Relaxed structures from a DFT study of the reaction Ga(CH3)3(g) → Ga(CH3)2* + CH3* (dissociative adsorption; the two halves go to the two atoms of one dimer) at whichever two nearby dimer atoms give the lowest path (bare Si and bare Si) on clean Si(001)-2×1

They can include metastable forms and reference structures, such as a clean host or a free molecule. Learned potentials proposed many of the starting structures, and made any amorphous part.

A slab (C3GaH41Si112), relaxed in r2SCAN+rVV10 with the first 64 atoms held:
157
Lattice="15.3748 0 0 0 15.3748 0 0 0 27.5" pbc="T T F"
H 1.922 0.789 6
H 5.766 0.789 6
H 9.609 0.789 6
H 13.453 0.789 6
H 1.922 3.055 6
H 5.766 3.055 6
H 9.609 3.055 6
H 13.453 3.055 6
H 1.922 4.633 6
H 5.766 4.633 6
H 9.609 4.633 6
H 13.453 4.633 6
H 1.922 6.899 6
H 5.766 6.899 6
H 9.609 6.899 6
H 13.453 6.899 6
H 1.922 8.476 6
H 5.766 8.476 6
H 9.609 8.476 6
H 13.453 8.476 6
H 1.922 10.742 6
H 5.766 10.742 6
H 9.609 10.742 6
H 13.453 10.742 6
H 1.922 12.32 6
H 5.766 12.32 6
H 9.609 12.32 6
H 13.453 12.32 6
H 1.922 14.586 6
H 5.766 14.586 6
H 9.609 14.586 6
H 13.453 14.586 6
Si 1.922 1.922 6.968
Si 5.766 1.922 6.968
Si 9.609 1.922 6.968
Si 13.453 1.922 6.968
Si 1.922 5.766 6.968
Si 5.766 5.766 6.968
Si 9.609 5.766 6.968
Si 13.453 5.766 6.968
Si 1.922 9.609 6.968
Si 5.766 9.609 6.968
Si 9.609 9.609 6.968
Si 13.453 9.609 6.968
Si 1.922 13.453 6.968
Si 5.766 13.453 6.968
Si 9.609 13.453 6.968
Si 13.453 13.453 6.968
Si 0 1.922 8.327
Si 3.844 1.922 8.327
Si 7.687 1.922 8.327
Si 11.531 1.922 8.327
Si 0 5.766 8.327
Si 3.844 5.766 8.327
Si 7.687 5.766 8.327
Si 11.531 5.766 8.327
Si 0 9.609 8.327
Si 3.844 9.609 8.327
Si 7.687 9.609 8.327
Si 11.531 9.609 8.327
Si 0 13.453 8.327
Si 3.844 13.453 8.327
Si 7.687 13.453 8.327
Si 11.531 13.453 8.327
Si 7.626 0 9.685
Si 11.542 0.002 9.687
Si 15.314 0.003 9.678
Si 3.896 3.84 9.671
Si 7.665 3.845 9.681
Si 11.589 3.845 9.683
Si 15.353 3.843 9.684
Si 3.863 7.688 9.681
Si 7.631 7.69 9.682
Si 11.556 7.688 9.677
Si 15.318 7.687 9.676
Si 3.91 11.534 9.679
Si 7.68 11.524 9.701
Si 11.58 11.526 9.695
Si 15.36 11.533 9.685
Si 3.866 15.373 9.69
Si 1.947 3.842 10.937
Si 9.632 3.839 10.944
Si 1.895 7.689 10.937
Si 9.594 7.707 10.934
Si 1.957 11.536 10.939
Si 1.892 15.373 10.939
Si 9.642 11.515 10.993
Si 9.576 15.36 10.952
Si 13.428 0.01 11.13
Si 5.777 3.828 11.118
Si 13.477 3.842 11.141
Si 5.74 7.699 11.135
Si 13.434 7.688 11.128
Si 5.788 11.542 11.142
Si 13.48 11.542 11.136
Si 5.743 15.36 11.151
Si 9.615 5.785 12.239
Si 1.917 1.921 12.264
Si 9.6 1.921 12.273
Si 1.917 5.766 12.26
Si 1.926 9.611 12.262
Si 9.586 9.571 12.33
Si 1.926 13.454 12.274
Si 9.57 13.451 12.295
Si 5.755 1.92 12.541
Si 5.725 5.752 12.502
Si 13.462 5.77 12.537
Si 5.76 9.621 12.544
Si 13.479 9.61 12.527
Si 13.461 13.472 12.536
Si 13.446 1.923 12.554
Si 5.795 13.448 12.58
Si 7.755 5.791 13.713
Si 0.103 1.815 13.803
Si 7.771 1.793 13.807
Si 3.731 2.026 13.798
Si 11.414 2.035 13.807
Si 3.727 5.654 13.797
Si 11.428 5.685 13.776
Si 0.108 5.875 13.799
Si 0.116 9.507 13.796
Si 7.766 9.647 13.815
Si 3.738 9.726 13.8
Si 11.485 9.714 13.814
Si 3.748 13.344 13.805
Si 11.43 13.423 13.772
Si 7.822 13.457 13.849
Si 0.105 13.568 13.803
Si 0.989 3.844 14.534
Si 8.682 3.807 14.514
Si 2.856 7.693 14.524
Si 0.988 11.54 14.536
Si 2.853 15.369 14.536
Si 10.494 0.026 14.554
Si 10.67 7.717 14.604
Si 8.306 7.685 14.994
Si 8.331 11.528 15.119
Si 10.834 11.57 15.064
Si 10.898 3.87 15.238
Si 8.273 15.349 15.238
Si 0.629 0.004 15.265
Si 3.214 3.841 15.26
Si 0.634 7.691 15.255
Si 3.211 11.535 15.264
H 6.625 7.247 16.728
C 7.674 7.551 16.758
H 8.232 6.809 17.331
H 7.742 8.513 17.265
Ga 9.542 11.531 17.25
H 10.143 9.009 17.455
H 10.248 13.984 17.592
C 9.952 9.829 18.15
C 9.678 13.262 18.176
H 8.689 13.684 18.357
H 10.855 9.991 18.743
H 9.152 9.526 18.827
H 10.183 13.108 19.131
